Relaxed surfaces of CrMoO3 (R-3)

Miller indices refer to the conventional cell with roughly a = 5.1 Å, c = 13.9 Å. A slab's termination, or an adsorbate's site, needn't be the most stable one. Unless it was free, the lattice is the bulk crystal's, which may come from another functional.

A (0001) slab (6 Cr, 6 Mo and 18 O atoms), relaxed in r2SCAN+U:
30
Lattice="5.0944 0 0 -2.5472 4.4119 0 0 0 28.6142" pbc="T T F"
Mo 0 0 7.897
O 1.874 0.041 8.358
O 4.122 1.602 8.358
O 1.646 2.769 8.358
Cr 0 2.941 9.381
Cr 2.547 1.471 9.571
O 0.844 1.589 10.619
O -1.593 2.887 10.619
O 0.75 4.348 10.619
Mo 0 0 11.716
Mo 0 2.941 12.09
O 1.572 0.046 13.183
O 4.268 1.338 13.183
O 1.801 3.027 13.183
Cr 2.547 1.471 14.139
Cr 0 0 14.474
O 3.373 0.132 15.43
O 0.975 1.424 15.43
O 3.293 2.855 15.43
Mo 0 2.941 16.523
Mo 2.547 1.471 16.897
O -0.75 1.534 17.993
O 1.593 2.996 17.993
O -0.844 4.294 17.993
Cr 0 0 19.042
Cr 0 2.941 19.231
O 0.674 1.429 20.255
O -1.646 3.114 20.255
O 0.973 4.281 20.255
Mo 2.547 1.471 20.715

A (01-12) slab (6 Cr, 6 Mo and 18 O atoms), relaxed in r2SCAN+U:
30
Lattice="5.0944 0 0 0 5.6363 0 0 0 24.5483" pbc="T T F"
O 0.736 3.66 7.339
O 1.689 0.961 7.463
Mo 2.427 4.683 7.83
Cr 0.092 1.894 7.897
O 4.105 0.323 8.454
O 3.52 2.966 8.469
Cr 2.562 1.407 9.183
Mo 5.078 4.251 9.213
O 0.837 2.303 9.635
O 1.818 5.221 9.726
O 3.296 1.422 11.046
O 4.258 4.348 11.181
Mo 5.084 2.399 11.563
Cr 2.556 5.241 11.566
O 0.981 0.68 12.276
O 1.567 3.685 12.273
Mo 2.557 1.966 12.986
Cr 5.085 4.761 12.983
O 3.383 0.017 13.368
O 4.345 2.943 13.502
O 0.73 4.781 14.822
O 1.711 2.062 14.914
Mo 2.564 0.114 15.336
Cr 5.08 2.959 15.366
O 4.122 1.399 16.08
O 3.537 4.043 16.095
Cr 2.456 2.472 16.652
Mo 0.121 5.319 16.718
O 0.859 3.404 17.085
O 1.812 0.706 17.21

A (10-14) slab (8 Cr, 8 Mo and 24 O atoms), relaxed in r2SCAN+U:
40
Lattice="5.0944 0 0 0 7.5974 0 0 0 25.9319" pbc="T T F"
O 1.705 6.724 7.582
O 4.375 0.397 8.336
O 0.818 4.019 8.316
Mo 0.071 5.957 8.495
Cr 5.074 2.239 8.559
Mo 2.699 7.367 8.998
O 1.865 1.68 9.207
Cr 2.447 3.584 9.196
O 3.298 5.333 9.365
O 4.064 2.749 10.13
O 1.022 6.515 10.234
O 1.803 3.785 11.026
O 3.372 7.44 11.062
Cr 2.555 5.611 11.22
Mo 2.552 1.769 11.251
Mo 5.077 3.17 11.907
Cr 0.005 6.952 11.89
O 4.267 5.108 12.05
O 0.727 1.166 12.154
O 1.575 6.098 12.857
O 3.518 2.264 13.074
O 4.366 7.196 13.777
O 0.826 3.254 13.881
Cr 5.089 1.41 14.041
Mo 0.016 5.192 14.024
Cr 2.538 2.752 14.711
Mo 2.542 6.593 14.68
O 1.722 0.923 14.869
O 3.29 4.578 14.905
O 4.072 1.847 15.697
O 1.03 5.613 15.801
O 1.795 3.03 16.566
Cr 2.646 4.779 16.735
O 3.229 6.683 16.725
Mo 2.394 0.995 16.933
Mo 5.023 2.405 17.436
Cr 0.019 6.123 17.372
O 0.719 0.368 17.595
O 4.276 4.344 17.615
O 3.388 1.638 18.349

A (2-1-16) slab (12 Cr, 12 Mo and 36 O atoms), relaxed in r2SCAN+U:
60
Lattice="7.5974 0 0 -3.416 8.1357 0 0 0 26.319" pbc="T T F"
O -0.96 6.009 7.262
Mo -0.481 4.826 8.543
O 3.91 6.44 8.49
O 5.318 3.933 8.692
Cr 3.526 4.601 8.842
O 1.494 5.138 8.924
Mo -1.773 7.143 8.886
Cr 2.128 7.172 9.019
O 0.251 7.967 9.119
O 2.741 2.771 9.217
O -0.193 3.245 10.09
O 1.198 0.482 10.323
Mo 3.193 1.243 10.31
Cr 6.967 1.3 10.298
O -1.154 5.734 10.275
Mo 1.705 3.873 10.695
Cr 5.585 3.884 10.664
O 5.089 2.005 10.77
O 3.739 4.673 10.754
O 2.733 7.657 10.796
O 2.307 2.345 12.007
O -0.158 8.027 11.968
O 1.15 5.338 12.136
Cr -0.65 6.113 12.177
Mo 3.159 6.136 12.16
Cr 1.39 0.597 12.416
Mo 5.23 0.603 12.392
O -0.384 1.356 12.547
O -1.491 4.291 12.527
O -2.495 6.825 12.594
O 3.26 4.661 13.725
O 4.565 1.995 13.772
O 2.255 7.195 13.792
Mo -1.049 2.748 13.926
Cr 2.79 2.753 13.902
Cr 1.415 5.373 14.142
Mo 5.203 5.351 14.159
O -0.386 6.148 14.183
O 1.874 1.005 14.311
O 0.923 3.46 14.351
O 6.689 1.346 15.548
O 5.629 3.829 15.522
O 4.623 6.813 15.565
Mo -0.94 7.614 15.624
Cr 2.777 7.603 15.655
Mo 0.987 2.107 16.009
Cr 4.811 2.051 16.021
O 2.983 2.868 15.995
O 1.919 5.752 16.044
O 4.374 0.106 16.228
O 1.44 0.58 17.102
O 0.514 3.519 17.199
Cr -1.363 4.315 17.299
Mo 2.538 4.343 17.433
O -0.729 6.349 17.395
Cr -2.762 6.886 17.477
O 3.045 7.554 17.626
O 4.453 5.047 17.828
Mo 1.246 6.661 17.776
O 1.726 5.478 19.056
